Monoclinic Sc6SnGeO4 from first principles

This crystal was modelled from Sc3GeS2 (P-3m1; itself a constructed crystal) by replacing 50% of the Ge by Sn in an ordered pattern, then replacing S by O.

How was it computed?
The geometry is from r2SCAN (our DFT code, 500 eV cutoff) under symmetry constraints. Single-point runs followed with the hybrid HSE06 (our DFT code). Values from PBEsol (our DFT code) and the machine-learned potential SevenNet-l3i5 follow a separate relaxation.

Computing times, on virtual CPUs of a shared Intel Xeon server
Method | k-points | One run
r2SCAN (our DFT code) | 10×6×10 | 2.6 min on 8 CPUs
r2SCAN (VASP) | 10×6×10 | not given
PBEsol (our DFT code) | 10×6×10 | 2.3 min on 4 CPUs
r2SCAN+rVV10 (our DFT code) | 10×6×10 | 2.9 min on 2 CPUs
HSE06 (our DFT code) | 10×6×10 | 4.5 min on 16 CPUs
HSEsol (our DFT code) | 10×6×10 | 3 min on 16 CPUs
SevenNet-l3i5 | n/a | 1.1 s on 1 CPU
One run is the wall time to compute the 12-atom cell from scratch, at fixed geometry with those k-points, plus any analysis of its bands, orbitals and charges, which differs between methods.

HSE06 tends to make a metal's bands too wide and its moments too large, so a GGA is often nearer to measurement. The density of states is a broadened average over interpolated bands, and can be 20% or more from the value at the Fermi level itself.

Where are the atoms?
The crystal is monoclinic (C2/m). Its primitive cell in extended XYZ format, in Å:
12
Lattice="-1.607 2.7834 0 -4.8108 -2.7775 -0.0153 3.2214 0.0042 9.57" pbc="T T T"
O 0.007 1.86 8.347
O -1.58 -0.912 8.352
O -3.218 -1.858 1.195
O -1.602 0.931 1.215
Sc -3.195 0.011 9.537
Sc -3.21 0.002 0.01
Sc -4.789 -0.909 2.494
Sc -1.645 -0.95 2.547
Sc 1.658 0.957 7.015
Sc -1.617 0.922 7.053
Sn 0.006 0.004 4.781
Ge -3.203 0.007 4.774

What does the calculation predict?
Formation energy (eV/atom): r2SCAN gives −2.256, PBEsol gives −2.221, SevenNet-l3i5 gives −2.044
Volume per atom (Å³): r2SCAN gives 14.23, PBEsol gives 13.88, SevenNet-l3i5 gives 15.18
Bulk modulus (GPa): SevenNet-l3i5 gives 97
Density of states within 0.4 eV of E_F (states/eV per atom): r2SCAN gives 0.44, HSE06 gives 0.36, PBEsol gives 0.47

It has no band gap in r2SCAN, and the states at the Fermi level are mainly Sc d. It has none in HSE06 or HSEsol either.

What is known of its stability?
At 0 K, SevenNet-l3i5 finds it unstable, with imaginary vibration at the zone centre (down to 70i cm⁻¹).